Relaxed point defects in Mo3Si4 (I4/mmm)

Each is one defect in a periodic cell, named by the atoms that it adds and removes. Nearby atoms may have rearranged, and its site needn't be the most stable one. Unless it was free, the lattice is the bulk crystal's, which may come from another functional.

One interstitial Ne atom (Mo30NeSi40), relaxed in r2SCAN with the lattice free:
71
Lattice="-9.6421 3.2079 0.007 -3.2144 -9.6249 0.0027 1.6 4.8122 9.4901" pbc="T T T"
Ne -4.162 -1.595 1.231
Si -4.747 -7.998 1.268
Si -11.209 -4.823 1.277
Si -7.998 -4.849 1.27
Si -4.724 -4.773 1.257
Si -11.217 -1.621 1.277
Si -8.38 -1.612 1.26
Si -1.543 -1.59 1.251
Si -8.013 1.626 1.264
Si -4.728 1.561 1.257
Si -6.184 -1.608 1.778
Si -6.359 -6.43 2.641
Si -3.149 -6.428 2.639
Si -9.612 3.23 2.64
Si -6.388 3.208 2.641
Si -9.613 -3.27 2.686
Si -3.105 -3.292 2.738
Si -9.625 0.043 2.68
Si -3.099 0.1 2.734
Si -6.362 -3.523 2.826
Si -6.37 0.309 2.819
Mo -7.995 -1.609 3.827
Mo -8.023 -4.863 3.916
Mo -4.722 -4.87 3.926
Mo -11.175 -1.631 3.899
Mo -1.572 -1.593 3.867
Mo -8.039 1.648 3.902
Mo -1.526 1.628 3.901
Mo -4.735 1.662 3.924
Mo -7.989 4.8 3.889
Mo -4.856 -1.601 3.976
Mo -3.143 -6.421 5.55
Mo -3.156 -3.196 5.546
Mo -9.592 -3.21 5.561
Mo -6.394 -3.204 5.569
Mo -9.595 -0.008 5.554
Mo -6.397 -0.004 5.574
Mo -3.173 -0.003 5.553
Mo -9.595 3.202 5.553
Mo -6.4 3.205 5.578
Mo -3.16 3.21 5.596
Si -4.761 -4.793 6.788
Si -11.201 -1.601 6.782
Si -7.994 -1.606 6.783
Si -4.77 -1.601 6.794
Si -1.556 -1.606 6.768
Si -8 1.592 6.783
Si -4.779 1.595 6.792
Si -1.549 1.591 6.783
Si -7.99 4.812 6.784
Si -4.778 4.815 6.794
Si -3.161 -3.192 8.132
Si -9.611 -0.021 8.145
Si -3.166 0.002 8.145
Si -9.605 3.195 8.13
Si -6.389 3.204 8.149
Si 0.022 3.222 8.135
Si -6.395 6.421 8.147
Si -6.386 -3.204 8.153
Si -6.396 -0.016 8.156
Si -3.15 3.208 8.168
Mo -1.464 1.499 9.362
Mo -8.022 1.57 9.449
Mo -4.825 1.554 9.429
Mo -8.003 4.832 9.443
Mo -4.822 4.861 9.429
Mo -1.459 4.927 9.364
Mo -11.192 -1.599 9.457
Mo -7.998 -1.607 9.467
Mo -4.775 -1.59 9.466
Mo -1.556 -1.62 9.456
